Relaxed structures: Fd-3m Si(111) on P41212 SiO2(100)

8 cells of Si(111) on 3 of SiO2(100), with [1-21] along [001]; the film is strained by +3.1% and −3.3% in the plane and +0.1% along its normal. The learned potential PET-MAD placed the film on the substrate, for up to three pairs of terminations. DFT then relaxed up to 6 Å on each side of the interface, with the rest of the substrate held and the rest of the film rigid, and the same atoms of each slab alone.

The interface (H8O96Si176), relaxed in r2SCAN+rVV10:
280
Lattice="0 6.8552 0 -14.861 0 0 0 0 60.48" pbc="T T F"
O -13.724 3.572 7.935
O -8.771 3.572 7.935
O -3.817 3.572 7.935
O -14.232 6.293 8.414
O -9.278 6.293 8.414
O -4.325 6.293 8.414
O -11.822 5.474 8.494
O -6.868 5.474 8.494
O -1.915 5.474 8.494
Si -13.369 4.84 8.698
Si -8.415 4.84 8.698
Si -3.462 4.84 8.698
Si -10.774 6.593 8.74
Si -5.82 6.593 8.74
Si -0.867 6.593 8.74
O -11.195 1.179 9.206
O -6.242 1.179 9.206
O -1.288 1.179 9.206
O -13.518 4.765 10.355
O -8.565 4.765 10.355
O -3.611 4.765 10.355
Si -11.424 1.758 10.731
Si -6.471 1.758 10.731
Si -1.517 1.758 10.731
O -12.955 2.177 10.927
O -8.001 2.177 10.927
O -3.048 2.177 10.927
O -10.469 3.012 11.014
O -5.515 3.012 11.014
O -0.561 3.012 11.014
Si -13.883 3.47 11.237
Si -8.929 3.47 11.237
Si -3.976 3.47 11.237
O -11.065 0.462 11.639
O -6.112 0.462 11.639
O -1.158 0.462 11.639
O -13.687 3.877 12.787
O -8.733 3.877 12.787
O -3.779 3.877 12.787
Si -10.872 0 13.182
Si -5.918 0 13.182
Si -0.964 0 13.182
O -14.292 6.405 13.392
O -9.338 6.405 13.392
O -4.385 6.405 13.392
O -11.815 5.591 13.52
O -6.862 5.591 13.52
O -1.908 5.591 13.52
Si -13.348 5.141 13.73
Si -8.395 5.141 13.73
Si -3.441 5.141 13.73
O -11.21 1.264 14.126
O -6.256 1.264 14.126
O -1.302 1.264 14.126
O -13.559 4.691 15.263
O -8.605 4.691 15.263
O -3.651 4.691 15.263
Si -11.42 1.714 15.659
Si -6.466 1.714 15.659
Si -1.513 1.714 15.659
O -12.953 2.164 15.869
O -7.999 2.164 15.869
O -3.046 2.164 15.869
O -10.476 2.978 15.997
O -5.523 2.978 15.997
O -0.569 2.978 15.997
Si -13.897 3.428 16.207
Si -8.943 3.428 16.207
Si -3.989 3.428 16.207
O -11.082 0.45 16.602
O -6.128 0.45 16.602
O -1.174 0.45 16.602
O -13.687 3.877 17.74
O -8.733 3.877 17.74
O -3.779 3.877 17.74
Si -10.872 0 18.136
Si -5.918 0 18.136
Si -0.964 0 18.136
O -14.292 6.405 18.346
O -9.338 6.405 18.346
O -4.385 6.405 18.346
O -11.815 5.591 18.474
O -6.862 5.591 18.474
O -1.908 5.591 18.474
Si -13.348 5.141 18.684
Si -8.395 5.141 18.684
Si -3.441 5.141 18.684
O -11.21 1.264 19.079
O -6.256 1.264 19.079
O -1.302 1.264 19.079
O -13.559 4.691 20.217
O -8.605 4.691 20.217
O -3.651 4.691 20.217
Si -11.42 1.714 20.612
Si -6.466 1.714 20.612
Si -1.513 1.714 20.612
O -12.953 2.164 20.823
O -7.999 2.164 20.823
O -3.046 2.164 20.823
O -10.476 2.978 20.951
O -5.523 2.978 20.951
O -0.569 2.978 20.951
Si -13.897 3.428 21.161
Si -8.943 3.428 21.161
Si -3.989 3.428 21.161
O -11.03 0.433 21.518
O -1.169 0.412 21.46
O -6.147 0.528 21.676
O -13.738 3.77 22.729
O -8.668 3.917 22.678
O -3.787 3.89 22.699
O -14.125 6.355 22.942
Si -0.816 6.765 22.933
Si -10.897 6.693 23.006
Si -5.87 0.067 23.207
O -11.709 5.302 23.155
O -1.791 5.522 23.226
O -4.329 6.425 23.294
O -9.351 6.404 23.363
Si -13.276 5.106 23.499
Si -3.333 5.18 23.561
O -6.856 5.687 23.578
Si -8.379 5.145 23.691
O -11.602 0.872 24.014
O -1.044 1.109 23.97
O -6.096 1.304 24.245
O -3.332 4.835 25.138
O -13.572 5 25.087
O -8.666 4.595 25.189
Si -11.467 1.578 25.444
Si -1.281 1.717 25.425
O -10.024 2.291 25.417
O -2.823 2.191 25.52
O -12.633 2.663 25.589
O -0.392 3.047 25.611
Si -6.06 1.878 25.763
O -5.141 3.202 25.975
Si -13.811 3.682 26.006
Si -8.95 3.283 26.108
Si -3.55 3.543 26.073
O -7.542 2.432 26.171
O -11.661 0.501 26.636
O -0.941 0.605 26.556
O -5.382 0.71 26.697
Si -8.375 0.435 28.214
Si -0.936 0.552 28.22
Si -11.923 0.5 28.276
Si -4.849 0.582 28.28
Si -9.941 3.812 28.251
Si -13.834 3.948 28.3
Si -2.827 3.925 28.27
Si -6.492 3.883 28.929
Si -11.887 5.059 28.949
Si -13.87 1.654 29.016
Si -2.858 1.663 29.014
Si -0.903 5.12 28.963
Si -4.606 5.179 29.091
Si -10.102 1.628 29.184
Si -8.334 5.179 29.199
Si -6.657 1.584 29.286
Si -13.888 1.657 31.392
Si -2.771 1.668 31.394
Si -11.985 5.087 31.355
Si -0.884 5.106 31.361
Si -10.194 1.676 31.501
Si -8.294 5.097 31.543
Si -4.587 5.142 31.465
Si -6.481 1.702 31.593
Si -0.894 2.848 32.186
Si -12.056 2.86 32.227
Si -4.587 2.88 32.24
Si -13.865 6.258 32.182
Si -10.182 6.281 32.247
Si -2.711 6.295 32.229
Si -8.353 2.859 32.29
Si -6.442 6.29 32.27
Si -12.031 2.863 34.59
Si -8.316 2.863 34.59
Si -4.601 2.863 34.59
Si -0.886 2.863 34.59
Si -13.889 6.29 34.59
Si -10.174 6.29 34.59
Si -6.459 6.29 34.59
Si -2.743 6.29 34.59
Si -12.032 0.613 35.376
Si -8.316 0.613 35.376
Si -4.601 0.613 35.376
Si -0.886 0.613 35.376
Si -13.889 4.04 35.376
Si -10.174 4.04 35.376
Si -6.459 4.04 35.376
Si -2.744 4.04 35.376
Si -12.031 0.578 37.728
Si -8.316 0.578 37.728
Si -4.601 0.578 37.728
Si -0.886 0.578 37.728
Si -13.889 4.005 37.728
Si -10.174 4.005 37.728
Si -6.459 4.005 37.728
Si -2.743 4.005 37.728
Si -13.889 1.755 38.514
Si -10.174 1.755 38.514
Si -6.459 1.755 38.514
Si -2.744 1.755 38.514
Si -12.032 5.183 38.514
Si -8.316 5.183 38.514
Si -4.601 5.183 38.514
Si -0.886 5.183 38.514
Si -13.889 1.72 40.867
Si -10.174 1.72 40.867
Si -6.459 1.72 40.867
Si -2.743 1.72 40.867
Si -12.031 5.148 40.867
Si -8.316 5.148 40.867
Si -4.601 5.148 40.867
Si -0.886 5.148 40.867
Si -12.032 2.898 41.653
Si -8.316 2.898 41.653
Si -4.601 2.898 41.653
Si -0.886 2.898 41.653
Si -13.889 6.325 41.653
Si -10.174 6.325 41.653
Si -6.459 6.325 41.653
Si -2.744 6.325 41.653
Si -12.031 2.863 44.006
Si -8.316 2.863 44.006
Si -4.601 2.863 44.006
Si -0.886 2.863 44.006
Si -13.889 6.29 44.006
Si -10.174 6.29 44.006
Si -6.459 6.29 44.006
Si -2.743 6.29 44.006
Si -12.032 0.613 44.792
Si -8.316 0.613 44.792
Si -4.601 0.613 44.792
Si -0.886 0.613 44.792
Si -13.889 4.04 44.792
Si -10.174 4.04 44.792
Si -6.459 4.04 44.792
Si -2.744 4.04 44.792
Si -12.024 0.629 47.138
Si -8.309 0.629 47.138
Si -4.594 0.629 47.138
Si -0.879 0.629 47.138
Si -13.882 4.057 47.138
Si -10.167 4.057 47.138
Si -6.452 4.057 47.138
Si -2.736 4.057 47.138
Si -13.881 1.814 47.919
Si -10.166 1.814 47.919
Si -6.451 1.814 47.919
Si -2.736 1.814 47.919
Si -12.024 5.241 47.919
Si -8.308 5.241 47.919
Si -4.593 5.241 47.919
Si -0.878 5.241 47.919
Si -13.88 1.809 50.268
Si -10.165 1.809 50.268
Si -6.45 1.809 50.268
Si -2.734 1.809 50.268
Si -12.023 5.237 50.268
Si -8.307 5.237 50.268
Si -4.592 5.237 50.268
Si -0.877 5.237 50.268
Si -12.022 2.993 51.024
Si -8.306 2.993 51.024
Si -4.591 2.993 51.024
Si -0.876 2.993 51.024
Si -13.879 6.421 51.024
Si -10.164 6.421 51.024
Si -6.449 6.421 51.024
Si -2.734 6.421 51.024
H -12.02 3.004 52.518
H -8.305 3.004 52.518
H -4.589 3.004 52.518
H -0.874 3.004 52.518
H -13.877 6.432 52.518
H -10.162 6.432 52.518
H -6.447 6.432 52.518
H -2.732 6.432 52.518

The strained slab of Fd-3m Si(111) alone (H8Si128), relaxed in r2SCAN+rVV10:
136
Lattice="0 6.8552 0 -14.861 0 0 0 0 38.4" pbc="T T F"
Si -12.037 0.459 7.176
Si -8.321 0.459 7.173
Si -4.606 0.459 7.176
Si -0.892 0.459 7.182
Si -13.895 3.887 7.175
Si -10.18 3.886 7.179
Si -6.464 3.887 7.18
Si -2.749 3.887 7.172
Si -13.894 1.647 7.806
Si -10.178 1.645 7.806
Si -6.463 1.646 7.807
Si -2.749 1.647 7.807
Si -12.037 5.074 7.806
Si -8.322 5.074 7.806
Si -4.605 5.074 7.806
Si -0.892 5.072 7.807
Si -13.894 1.737 10.186
Si -10.179 1.737 10.186
Si -6.463 1.738 10.186
Si -2.748 1.738 10.186
Si -12.036 5.164 10.186
Si -8.321 5.163 10.186
Si -4.605 5.165 10.186
Si -0.89 5.165 10.186
Si -12.036 2.917 10.955
Si -8.321 2.917 10.955
Si -4.606 2.919 10.955
Si -0.89 2.919 10.955
Si -13.893 6.346 10.955
Si -10.179 6.345 10.955
Si -6.464 6.346 10.954
Si -2.748 6.347 10.955
Si -12.04 2.916 13.313
Si -8.325 2.916 13.313
Si -4.61 2.916 13.313
Si -0.894 2.916 13.313
Si -13.898 6.343 13.313
Si -10.182 6.343 13.313
Si -6.467 6.343 13.313
Si -2.752 6.343 13.313
Si -12.04 0.666 14.099
Si -8.325 0.666 14.099
Si -4.61 0.666 14.099
Si -0.894 0.666 14.099
Si -13.898 4.093 14.099
Si -10.182 4.093 14.099
Si -6.467 4.093 14.099
Si -2.752 4.093 14.099
Si -12.04 0.631 16.452
Si -8.325 0.631 16.452
Si -4.61 0.631 16.452
Si -0.894 0.631 16.452
Si -13.898 4.058 16.452
Si -10.182 4.058 16.452
Si -6.467 4.058 16.452
Si -2.752 4.058 16.452
Si -13.898 1.808 17.238
Si -10.182 1.808 17.238
Si -6.467 1.808 17.238
Si -2.752 1.808 17.238
Si -12.04 5.236 17.238
Si -8.325 5.236 17.238
Si -4.61 5.236 17.238
Si -0.894 5.236 17.238
Si -13.898 1.773 19.59
Si -10.182 1.773 19.59
Si -6.467 1.773 19.59
Si -2.752 1.773 19.59
Si -12.04 5.201 19.59
Si -8.325 5.201 19.59
Si -4.61 5.201 19.59
Si -0.894 5.201 19.59
Si -12.04 2.951 20.376
Si -8.325 2.951 20.376
Si -4.61 2.951 20.376
Si -0.894 2.951 20.376
Si -13.898 6.378 20.376
Si -10.182 6.378 20.376
Si -6.467 6.378 20.376
Si -2.752 6.378 20.376
Si -12.04 2.916 22.729
Si -8.325 2.916 22.729
Si -4.61 2.916 22.729
Si -0.894 2.916 22.729
Si -13.898 6.343 22.729
Si -10.182 6.343 22.729
Si -6.467 6.343 22.729
Si -2.752 6.343 22.729
Si -12.04 0.666 23.515
Si -8.325 0.666 23.515
Si -4.61 0.666 23.515
Si -0.894 0.666 23.515
Si -13.898 4.093 23.515
Si -10.182 4.093 23.515
Si -6.467 4.093 23.515
Si -2.752 4.093 23.515
Si -12.033 0.682 25.862
Si -8.318 0.682 25.862
Si -4.603 0.682 25.862
Si -0.887 0.682 25.862
Si -13.891 4.11 25.862
Si -10.175 4.11 25.862
Si -6.46 4.11 25.862
Si -2.745 4.11 25.862
Si -13.89 1.867 26.643
Si -10.175 1.867 26.643
Si -6.459 1.867 26.643
Si -2.744 1.867 26.643
Si -12.032 5.294 26.643
Si -8.317 5.294 26.643
Si -4.602 5.294 26.643
Si -0.886 5.294 26.643
Si -13.889 1.862 28.991
Si -10.173 1.862 28.991
Si -6.458 1.862 28.991
Si -2.743 1.862 28.991
Si -12.031 5.29 28.991
Si -8.316 5.29 28.991
Si -4.601 5.29 28.991
Si -0.885 5.29 28.991
Si -12.03 3.046 29.747
Si -8.315 3.046 29.747
Si -4.6 3.046 29.747
Si -0.884 3.046 29.747
Si -13.888 6.474 29.747
Si -10.173 6.474 29.747
Si -6.457 6.474 29.747
Si -2.742 6.474 29.747
H -12.028 3.057 31.242
H -8.313 3.057 31.242
H -4.598 3.057 31.242
H -0.883 3.057 31.242
H -13.886 6.485 31.242
H -10.171 6.485 31.242
H -6.455 6.485 31.242
H -2.74 6.485 31.242

The interface (H8O96Si176), relaxed in r2SCAN+rVV10:
280
Lattice="0 6.8552 0 -14.861 0 0 0 0 60.48" pbc="T T F"
O -11.185 0.324 7.17
O -6.232 0.324 7.17
O -1.278 0.324 7.17
Si -10.905 0.175 8.647
Si -5.951 0.175 8.647
Si -0.997 0.175 8.647
O -14.288 6.581 9.117
O -9.335 6.581 9.117
O -4.381 6.581 9.117
O -11.733 5.717 9.43
O -6.78 5.717 9.43
O -1.826 5.717 9.43
O -11.212 1.395 9.717
O -6.258 1.395 9.717
O -1.304 1.395 9.717
Si -13.257 5.606 9.722
Si -8.303 5.606 9.722
Si -3.35 5.606 9.722
O -13.701 4.533 10.77
O -8.747 4.533 10.77
O -3.793 4.533 10.77
Si -11.48 1.703 11.255
Si -6.527 1.703 11.255
Si -1.573 1.703 11.255
O -13.046 2.079 11.49
O -8.092 2.079 11.49
O -3.138 2.079 11.49
O -10.587 2.967 11.735
O -5.633 2.967 11.735
O -0.68 2.967 11.735
Si -13.985 3.332 11.846
Si -9.031 3.332 11.846
Si -4.078 3.332 11.846
O -11.117 0.414 12.169
O -6.164 0.414 12.169
O -1.21 0.414 12.169
O -13.687 3.877 13.32
O -8.733 3.877 13.32
O -3.779 3.877 13.32
Si -10.872 0 13.715
Si -5.918 0 13.715
Si -0.964 0 13.715
O -14.292 6.405 13.926
O -9.338 6.405 13.926
O -4.385 6.405 13.926
O -11.815 5.591 14.054
O -6.862 5.591 14.054
O -1.908 5.591 14.054
Si -13.348 5.141 14.264
Si -8.395 5.141 14.264
Si -3.441 5.141 14.264
O -11.21 1.264 14.659
O -6.256 1.264 14.659
O -1.302 1.264 14.659
O -13.559 4.691 15.797
O -8.605 4.691 15.797
O -3.651 4.691 15.797
Si -11.42 1.714 16.192
Si -6.466 1.714 16.192
Si -1.513 1.714 16.192
O -12.953 2.164 16.402
O -7.999 2.164 16.402
O -3.046 2.164 16.402
O -10.476 2.978 16.53
O -5.523 2.978 16.53
O -0.569 2.978 16.53
Si -13.897 3.428 16.741
Si -8.943 3.428 16.741
Si -3.989 3.428 16.741
O -11.082 0.45 17.136
O -6.128 0.45 17.136
O -1.174 0.45 17.136
O -13.687 3.877 18.274
O -8.733 3.877 18.274
O -3.779 3.877 18.274
Si -10.872 0 18.669
Si -5.918 0 18.669
Si -0.964 0 18.669
O -14.292 6.405 18.879
O -9.338 6.405 18.879
O -4.385 6.405 18.879
O -11.815 5.591 19.007
O -6.862 5.591 19.007
O -1.908 5.591 19.007
Si -13.348 5.141 19.217
Si -8.395 5.141 19.217
Si -3.441 5.141 19.217
O -11.21 1.264 19.613
O -6.256 1.264 19.613
O -1.302 1.264 19.613
O -13.559 4.691 20.75
O -8.605 4.691 20.75
O -3.651 4.691 20.75
Si -11.42 1.714 21.146
Si -6.466 1.714 21.146
Si -1.513 1.714 21.146
O -12.953 2.164 21.356
O -7.999 2.164 21.356
O -3.046 2.164 21.356
O -10.476 2.978 21.484
O -5.523 2.978 21.484
O -0.569 2.978 21.484
Si -13.897 3.428 21.694
Si -8.943 3.428 21.694
Si -3.989 3.428 21.694
O -1.237 0.597 22.245
O -11.058 0.641 22.334
O -6.2 0.602 22.292
O -3.774 3.745 23.243
O -13.564 3.863 23.195
O -8.653 3.926 23.174
O -4.192 6.306 23.308
O -14.108 6.466 23.434
O -1.686 5.293 23.475
Si -0.841 6.673 23.587
Si -5.695 6.787 23.679
Si -10.774 0.054 23.834
Si -3.245 5.131 23.857
O -9.223 6.444 23.925
Si -13.247 5.225 23.994
O -11.684 5.574 23.96
O -6.742 5.59 24.031
Si -8.296 5.137 24.171
O -1.235 0.408 25.041
O -5.491 0.825 25.02
O -11.11 1.015 25.117
O -3.432 5.013 25.439
O -13.806 4.947 25.471
O -8.633 4.443 25.579
O -14.654 2.343 25.813
O -2.442 2.507 25.801
Si -1.174 1.567 26.189
O -7.346 2.04 26.23
O -12.206 3.094 26.261
O -4.941 3.069 26.323
Si -13.742 3.58 26.316
Si -3.444 3.663 26.309
Si -5.769 1.671 26.381
Si -11.229 1.829 26.55
Si -8.354 3.256 26.629
O -9.741 2.423 26.906
O -14.367 4.032 27.701
O -7.516 4.088 27.734
O -2.914 4.183 27.706
Si -1.255 1.068 28.709
Si -5.144 1.012 28.752
Si -12.21 1.093 28.802
Si -10.596 4.48 28.965
Si -7.062 4.333 29.292
Si -14.265 4.38 29.293
Si -3.151 4.394 29.303
Si -14.203 6.77 29.579
Si -3.168 6.769 29.623
Si -8.764 1.05 29.697
Si -5.094 3.191 29.843
Si -6.842 6.651 29.838
Si -12.32 3.257 29.918
Si -10.62 6.618 29.882
Si -1.285 3.184 29.999
Si -8.942 3.333 30.153
Si -14.255 6.695 32.051
Si -3.134 6.698 32.075
Si -12.425 3.208 32.248
Si -5.019 3.201 32.205
Si -6.815 6.642 32.222
Si -1.281 3.191 32.309
Si -10.561 6.665 32.253
Si -8.753 3.203 32.438
Si -1.263 5.512 32.928
Si -14.271 2.02 33.025
Si -6.847 2.022 33.037
Si -3.164 2.03 33.018
Si -12.447 5.478 32.979
Si -8.696 5.494 33.026
Si -4.946 5.469 32.978
Si -10.617 2.021 33.078
Si -14.286 2.034 35.366
Si -10.571 2.034 35.366
Si -6.856 2.034 35.366
Si -3.14 2.034 35.366
Si -12.428 5.461 35.366
Si -8.713 5.461 35.366
Si -4.998 5.461 35.366
Si -1.283 5.461 35.366
Si -12.428 0.856 36.152
Si -8.713 0.856 36.152
Si -4.998 0.856 36.152
Si -1.283 0.856 36.152
Si -14.286 4.284 36.152
Si -10.571 4.284 36.152
Si -6.856 4.284 36.152
Si -3.14 4.284 36.152
Si -12.428 0.891 38.505
Si -8.713 0.891 38.505
Si -4.998 0.891 38.505
Si -1.283 0.891 38.505
Si -14.286 4.318 38.505
Si -10.571 4.318 38.505
Si -6.856 4.318 38.505
Si -3.14 4.318 38.505
Si -12.428 3.141 39.291
Si -8.713 3.141 39.291
Si -4.998 3.141 39.291
Si -1.283 3.141 39.291
Si -14.286 6.569 39.291
Si -10.571 6.569 39.291
Si -6.856 6.569 39.291
Si -3.14 6.569 39.291
Si -12.428 3.176 41.644
Si -8.713 3.176 41.644
Si -4.998 3.176 41.644
Si -1.283 3.176 41.644
Si -14.286 6.604 41.644
Si -10.571 6.604 41.644
Si -6.856 6.604 41.644
Si -3.14 6.604 41.644
Si -14.286 1.998 42.429
Si -10.571 1.998 42.429
Si -6.856 1.998 42.429
Si -3.14 1.998 42.429
Si -12.428 5.426 42.429
Si -8.713 5.426 42.429
Si -4.998 5.426 42.429
Si -1.283 5.426 42.429
Si -14.286 2.034 44.782
Si -10.571 2.034 44.782
Si -6.856 2.034 44.782
Si -3.14 2.034 44.782
Si -12.428 5.461 44.782
Si -8.713 5.461 44.782
Si -4.998 5.461 44.782
Si -1.283 5.461 44.782
Si -12.428 0.856 45.568
Si -8.713 0.856 45.568
Si -4.998 0.856 45.568
Si -1.283 0.856 45.568
Si -14.286 4.284 45.568
Si -10.571 4.284 45.568
Si -6.856 4.284 45.568
Si -3.14 4.284 45.568
Si -12.421 0.839 47.915
Si -8.706 0.839 47.915
Si -4.991 0.839 47.915
Si -1.276 0.839 47.915
Si -14.279 4.267 47.915
Si -10.564 4.267 47.915
Si -6.848 4.267 47.915
Si -3.133 4.267 47.915
Si -12.421 3.082 48.696
Si -8.705 3.082 48.696
Si -4.99 3.082 48.696
Si -1.275 3.082 48.696
Si -14.278 6.51 48.696
Si -10.563 6.51 48.696
Si -6.848 6.51 48.696
Si -3.132 6.51 48.696
Si -12.419 3.087 51.044
Si -8.704 3.087 51.044
Si -4.989 3.087 51.044
Si -1.274 3.087 51.044
Si -14.277 6.515 51.044
Si -10.562 6.515 51.044
Si -6.847 6.515 51.044
Si -3.131 6.515 51.044
Si -14.276 1.903 51.8
Si -10.561 1.903 51.8
Si -6.846 1.903 51.8
Si -3.13 1.903 51.8
Si -12.418 5.33 51.8
Si -8.703 5.33 51.8
Si -4.988 5.33 51.8
Si -1.273 5.33 51.8
H -14.274 1.892 53.295
H -10.559 1.892 53.295
H -6.844 1.892 53.295
H -3.129 1.892 53.295
H -12.417 5.32 53.295
H -8.702 5.32 53.295
H -4.986 5.32 53.295
H -1.271 5.32 53.295
